Relaxed structures: R-3m Ba3P2O8(0001) on R-3m Ba3As2O8(0001)

1 cell of Ba3P2O8(0001) on 1 of Ba3As2O8(0001), with [2-1-10] along [1-210]; the film is strained by +3.2% and +3.2% in the plane and −1.8% along its normal. The learned potential PET-MAD placed the film on the substrate, for up to three pairs of terminations. DFT then relaxed up to 6 Å on each side of the interface, with the rest of the substrate held and the rest of the film rigid, and the same atoms of each slab alone.

The interface (6 As, 18 Ba, 48 O and 6 P atoms), relaxed in r2SCAN+rVV10:
78
Lattice="5.7519 0 0 -2.8759 4.9813 0 0 0 53.76" pbc="T T F"
Ba -2.872 4.979 6.988
O 2.861 0.076 7.416
O 4.256 2.444 7.423
O 1.511 2.469 7.426
As 2.876 1.66 8.017
O 2.876 4.978 9.445
Ba 0.002 3.325 9.503
O 2.876 1.651 9.712
As 0 0 11.137
O 0 1.603 11.694
O -1.488 4.18 11.694
O 1.488 4.18 11.694
Ba 2.876 1.66 12.262
Ba 0 3.321 13.908
O 1.388 0.801 14.477
O 4.364 0.801 14.477
O 2.876 3.378 14.477
As 0 0 15.056
O 0 3.321 16.487
Ba 2.876 1.66 16.619
O 0 0 16.751
As 0 3.321 18.182
O -1.388 2.519 18.762
O 1.388 2.519 18.762
O 0 4.924 18.762
Ba 0 0 19.33
Ba 2.876 1.66 20.976
O 0 1.726 21.541
O -1.383 4.117 21.544
O 1.38 4.12 21.548
As -0.001 3.32 22.122
O 2.87 1.652 23.56
Ba 0.003 0.005 23.683
O -0.006 3.313 23.808
As 2.875 1.659 25.246
O 1.49 0.862 25.819
O 4.259 0.86 25.815
O 2.876 3.258 25.813
Ba 0.001 3.32 26.385
Ba -2.875 4.98 28.053
O 2.875 0.193 28.585
O 1.607 2.394 28.587
O 4.147 2.392 28.582
P 2.877 1.66 29.106
O 0.008 0 30.63
O 2.883 1.66 30.644
Ba -0.005 3.318 30.638
P -2.874 4.98 32.167
O 0.007 1.467 32.684
O -1.606 4.241 32.687
O 1.603 4.251 32.681
Ba 2.877 1.659 33.222
Ba 0.001 3.32 34.907
O 1.29 0.706 35.444
O 4.496 0.761 35.445
O 2.844 3.511 35.447
P 0.001 0 35.958
O 0.002 0.001 37.495
Ba 2.877 1.659 37.486
O 0.003 3.321 37.478
P 0.001 3.32 39.014
O -1.287 2.614 39.527
O 1.258 2.558 39.528
O 0.031 4.789 39.528
Ba -2.875 4.98 40.065
Ba 2.877 1.659 41.751
O -0.032 1.851 42.29
O 1.29 4.027 42.287
O -1.256 4.082 42.288
P 0.001 3.321 42.788
O 2.883 1.657 44.297
O 0.004 3.323 44.332
Ba 2.873 4.98 44.383
P 2.876 1.658 45.842
O 1.601 0.949 46.363
O 4.126 0.909 46.371
O 2.894 3.117 46.367
Ba 0.002 3.32 46.781

The strained slab of R-3m Ba3P2O8(0001) alone (9 Ba, 24 O and 6 P atoms), relaxed in r2SCAN+rVV10:
39
Lattice="5.7519 0 0 -2.8759 4.9813 0 0 0 32" pbc="T T F"
Ba 2.875 4.979 6.711
O 2.872 0.201 7.095
O 1.613 2.391 7.109
O 4.138 2.387 7.098
P 2.876 1.658 7.628
Ba -0.006 3.325 9.102
O 2.885 1.65 9.173
O -2.869 4.973 9.155
P -2.874 4.978 10.7
O 0.006 1.468 11.195
O -1.605 4.24 11.203
O 1.601 4.249 11.197
Ba 2.878 1.659 11.733
Ba 0.001 3.319 13.418
O 1.29 0.706 13.954
O 4.497 0.761 13.956
O 2.845 3.51 13.957
P -2.874 4.98 14.469
O 0.003 0 16.005
Ba 2.878 1.659 15.997
O 0.003 3.32 15.989
P 0.002 3.32 17.525
O -1.287 2.613 18.037
O 1.259 2.557 18.039
O 0.032 4.788 18.039
Ba -2.874 4.979 18.576
Ba 2.877 1.659 20.261
O -0.031 1.85 20.8
O 1.29 4.027 20.797
O -1.255 4.082 20.799
P 0.002 3.32 21.299
O 2.883 1.656 22.807
O 0.004 3.322 22.843
Ba 2.874 4.98 22.894
P 2.877 1.658 24.352
O 1.601 0.948 24.874
O 4.127 0.908 24.882
O 2.895 3.116 24.877
Ba 0.002 3.319 25.291
